Relaxed point defects in LiMn2H4P2O10 (P1)

Each is one defect in a periodic cell, named by the atoms that it adds and removes. Nearby atoms may have rearranged, and its site needn't be the most stable one. Unless it was free, the lattice is the bulk crystal's, which may come from another functional.

One O vacancy (H24Li6Mn12O59P12), relaxed in r2SCAN+U:
113
Lattice="7.2795 3.2745 7.0125 1.7035 -10.7567 0.027 2.1732 -17.2134 -13.981" pbc="T T T"
Li 2.178 -17.108 -13.873
O 4.425 -26.475 -12.572
O 3.681 -21.149 -12.646
O 3.816 -23.575 -12.43
O 2.875 -18.14 -12.297
P 3.965 -22.259 -11.617
P 2.992 -16.783 -11.532
O 5.441 -22.105 -11.122
O 4.463 -16.626 -11.025
Mn 5.459 -17.863 -9.956
Mn 6.426 -23.262 -9.95
O 3.204 -13.54 -9.461
O 3.885 -18.767 -9.423
H 6.087 -20.814 -8.662
O 6.488 -18.983 -8.654
H 5.214 -15.436 -8.673
O 5.703 -13.579 -8.628
P 8.881 -24.044 -8.153
O 6.057 -21.689 -8.227
P 2.969 -18.773 -8.168
P 7.968 -18.683 -8.223
O 5.246 -16.294 -8.212
P 2.344 -13.562 -8.196
H 5.115 -21.901 -8.015
H 4.308 -16.561 -7.942
O 8.039 -17.294 -7.592
O 2.086 -12.195 -7.631
O 8.937 -22.66 -7.506
O 3.053 -17.39 -7.5
O 3.494 -19.876 -7.238
O 8.425 -19.758 -7.239
O 2.887 -14.554 -7.18
O 7.593 -14.369 -7.182
Li 5.29 -19.289 -6.977
Li 10.29 -19.247 -6.896
Li 4.653 -13.909 -6.897
Mn 7.548 -21.509 -6.356
Mn 6.667 -16.165 -6.409
O 5.621 -17.867 -5.653
O 4.867 -12.473 -5.586
O 4.334 -9.528 -5.482
O 5.271 -14.876 -5.311
H 9.006 -15.997 -4.953
H 3.144 -10.532 -4.96
H 9.868 -21.331 -4.898
H 4.166 -15.9 -4.759
O 8.082 -16.245 -4.692
P 4.375 -8.19 -4.69
O 2.244 -10.825 -4.64
O 7.244 -10.775 -4.613
O 3.254 -16.211 -4.466
P 5.256 -13.524 -4.543
H 8.001 -17.223 -4.434
H 2.297 -11.768 -4.377
H 7.168 -11.728 -4.327
O 7.491 -18.641 -4.167
H 1.593 -6.402 -4.233
O 6.603 -13.213 -3.893
O 3.444 -8.298 -3.464
O 10.306 -18.938 -3.429
O 4.22 -13.591 -3.382
O 9.292 -13.417 -3.362
Mn 7.768 -14.799 -3.131
Mn 6.903 -9.167 -3.021
Mn 2.683 -14.597 -2.924
Mn 1.926 -9.255 -2.927
O 6.02 -15.774 -2.559
H 8.337 -11.658 -2.265
O 5.382 -10.276 -2.248
H 5.224 -13.43 -1.672
O 8.187 -10.899 -1.665
H 1.623 -6.806 -1.664
H 2.51 -12.145 -1.578
O 2.895 -10.35 -1.584
H 6.741 -6.819 -1.604
O 1.976 -4.943 -1.595
O 8.777 -15.798 -1.527
P 3.507 -4.778 -1.348
O 1.675 -7.672 -1.222
O 6.717 -7.72 -1.217
O 0.806 -2.279 -1.196
P 4.382 -10.087 -1.124
H 5.769 -7.954 -0.952
O 5.406 -13.976 -0.878
O 4.466 -8.672 -0.537
O 3.962 -5.591 -0.156
O 4.725 -11.148 -0.058
Li 6.666 -10.859 -0.086
Li 5.87 -5.222 0.043
Mn 8.129 -7.603 0.558
Mn 3.143 -7.528 0.609
Mn 2.191 -2.108 0.721
Mn 9.212 -12.96 0.824
O 7.195 -9.371 1.29
O 6.416 -3.886 1.423
O 7.542 -11.796 1.459
O 6.664 -6.329 1.541
H 4.611 -2.02 2.041
H 5.487 -7.353 2.062
P 7.547 -10.472 2.282
O 4.581 -7.593 2.395
P 6.759 -5.033 2.378
O 3.707 -2.26 2.373
H 4.568 -8.548 2.645
H 3.718 -3.217 2.625
O 8.967 -10.224 2.866
O 8.188 -4.814 2.933
O 4.848 0.222 3.418
O 5.782 -5.071 3.567
O 6.723 -1.547 4.521
O 7.645 -6.914 4.608
H 8.019 -4.665 6.078
H 7.138 0.735 6.059
